Relaxed structures from a DFT study of these cases:
- Si in place of one Rh atom in the top plane of the Rh(111) surface
- Si in place of one Rh atom 2.2 Å below the Rh(111) surface
- Si in place of one Rh atom 4.3 Å below the Rh(111) surface

They can include metastable forms, forms that only their symmetry keeps from distorting, and reference structures, such as a clean host or a free molecule. Many lattices were held, and may come from another functional. Learned potentials proposed many of the starting structures, and made any amorphous part.

A slab (53 Rh and 1 Si atoms), relaxed in rev-vdW-DF2 with the first 18 atoms held:
54
Lattice="8.0755 0 0 -4.0377 6.9936 0 0 0 24.5" pbc="T T F"
Rh 1.346 0.777 5.5
Rh 4.038 0.777 5.5
Rh 6.73 0.777 5.5
Rh 0 3.108 5.5
Rh 2.692 3.108 5.5
Rh 5.384 3.108 5.5
Rh -1.346 5.439 5.5
Rh 1.346 5.439 5.5
Rh 4.038 5.439 5.5
Rh 0 0 7.698
Rh 2.692 0 7.698
Rh 5.384 0 7.698
Rh -1.346 2.331 7.698
Rh 1.346 2.331 7.698
Rh 4.038 2.331 7.698
Rh -2.692 4.662 7.698
Rh 0 4.662 7.698
Rh 2.692 4.662 7.698
Rh 0.004 1.556 9.874
Rh 2.688 1.556 9.874
Rh 5.384 1.554 9.879
Rh -1.343 3.888 9.874
Rh 1.346 3.885 9.872
Rh 4.035 3.888 9.874
Rh -2.692 6.217 9.882
Rh -0.001 6.213 9.874
Rh 2.692 6.213 9.874
Rh 1.346 0.78 12.089
Rh 4.045 0.782 12.066
Rh 6.722 0.782 12.066
Rh -0.006 3.105 12.089
Rh 2.698 3.105 12.089
Rh 5.384 3.099 12.066
Rh -1.344 5.438 12.089
Rh 1.346 5.447 12.089
Rh 4.035 5.438 12.089
Rh 5.383 0.007 14.279
Rh 1.346 2.338 14.272
Rh 4.044 2.328 14.279
Rh 6.723 2.328 14.279
Rh -2.692 4.671 14.268
Rh 0.005 4.66 14.273
Rh 2.686 4.659 14.273
Rh -4.031 6.989 14.268
Rh -1.354 6.99 14.268
Si -2.691 6.217 16.296
Rh 0.02 1.533 16.436
Rh 2.671 1.535 16.435
Rh 5.383 1.554 16.425
Rh -1.354 3.913 16.436
Rh 1.345 3.886 16.437
Rh 4.045 3.913 16.436
Rh -0.03 6.21 16.436
Rh 2.721 6.209 16.436

A slab (53 Rh and 1 Si atoms), relaxed in rev-vdW-DF2 with the first 18 atoms held:
54
Lattice="8.0755 0 0 -4.0377 6.9936 0 0 0 24.5" pbc="T T F"
Rh 1.346 0.777 5.5
Rh 4.038 0.777 5.5
Rh 6.73 0.777 5.5
Rh 0 3.108 5.5
Rh 2.692 3.108 5.5
Rh 5.384 3.108 5.5
Rh -1.346 5.439 5.5
Rh 1.346 5.439 5.5
Rh 4.038 5.439 5.5
Rh 0 0 7.698
Rh 2.692 0 7.698
Rh 5.384 0 7.698
Rh -1.346 2.331 7.698
Rh 1.346 2.331 7.698
Rh 4.038 2.331 7.698
Rh -2.692 4.662 7.698
Rh 0 4.662 7.698
Rh 2.692 4.662 7.698
Rh 0 1.557 9.875
Rh 2.693 1.555 9.874
Rh 5.382 1.555 9.874
Rh -1.346 3.885 9.873
Rh 1.346 3.885 9.873
Rh 4.038 3.884 9.874
Rh -2.69 6.215 9.875
Rh 0 6.217 9.873
Rh 2.69 6.215 9.875
Rh 1.347 0.778 12.081
Rh 4.038 0.791 12.095
Rh 6.729 0.778 12.081
Rh 0 3.112 12.087
Rh 2.704 3.101 12.095
Rh 5.372 3.101 12.095
Rh -1.343 5.438 12.087
Rh 1.343 5.438 12.087
Rh 4.038 5.439 12.081
Rh 0 0 14.264
Rh 2.709 0.029 14.259
Rh 5.367 0.028 14.259
Rh 1.379 2.332 14.259
Si 4.038 2.332 14.302
Rh 6.697 2.332 14.259
Rh 2.708 4.634 14.259
Rh 5.368 4.634 14.259
Rh 0 4.663 14.254
Rh 0 1.551 16.395
Rh 2.724 1.573 16.383
Rh 5.351 1.573 16.382
Rh 4.038 3.848 16.383
Rh -1.338 3.89 16.408
Rh 1.338 3.89 16.409
Rh -2.694 6.218 16.395
Rh 0 6.207 16.409
Rh 2.695 6.218 16.395

A slab (53 Rh and 1 Si atoms), relaxed in rev-vdW-DF2 with the first 18 atoms held:
54
Lattice="8.0755 0 0 -4.0377 6.9936 0 0 0 24.5" pbc="T T F"
Rh 1.346 0.777 5.5
Rh 4.038 0.777 5.5
Rh 6.73 0.777 5.5
Rh 0 3.108 5.5
Rh 2.692 3.108 5.5
Rh 5.384 3.108 5.5
Rh -1.346 5.439 5.5
Rh 1.346 5.439 5.5
Rh 4.038 5.439 5.5
Rh 0 0 7.698
Rh 2.692 0 7.698
Rh 5.384 0 7.698
Rh -1.346 2.331 7.698
Rh 1.346 2.331 7.698
Rh 4.038 2.331 7.698
Rh -2.692 4.662 7.698
Rh 0 4.662 7.698
Rh 2.692 4.662 7.698
Rh -0.005 1.551 9.881
Rh 2.692 1.558 9.876
Rh 5.389 1.551 9.881
Rh -1.346 3.896 9.884
Rh 1.349 3.884 9.876
Rh 4.035 3.884 9.876
Rh -2.683 6.211 9.884
Rh -0.009 6.211 9.884
Rh 2.692 6.223 9.881
Rh 1.362 0.75 12.082
Rh 4.021 0.75 12.082
Rh 6.73 0.777 12.083
Rh -0.015 3.136 12.082
Rh 2.692 3.108 12.081
Rh 5.399 3.136 12.082
Si -1.344 5.441 12.07
Rh 1.314 5.439 12.082
Rh 4.07 5.439 12.082
Rh -0.001 0 14.258
Rh 5.384 0 14.258
Rh -1.346 2.33 14.258
Rh 1.35 2.333 14.252
Rh 4.034 2.333 14.252
Rh -2.672 4.674 14.261
Rh -0.02 4.674 14.261
Rh 2.692 4.658 14.252
Rh -1.346 6.971 14.261
Rh 0.005 1.557 16.408
Rh 2.692 1.568 16.423
Rh 5.378 1.557 16.408
Rh -1.346 3.886 16.427
Rh 1.358 3.878 16.423
Rh 4.026 3.878 16.423
Rh -2.691 6.216 16.427
Rh -0.001 6.216 16.427
Rh 2.692 6.21 16.408
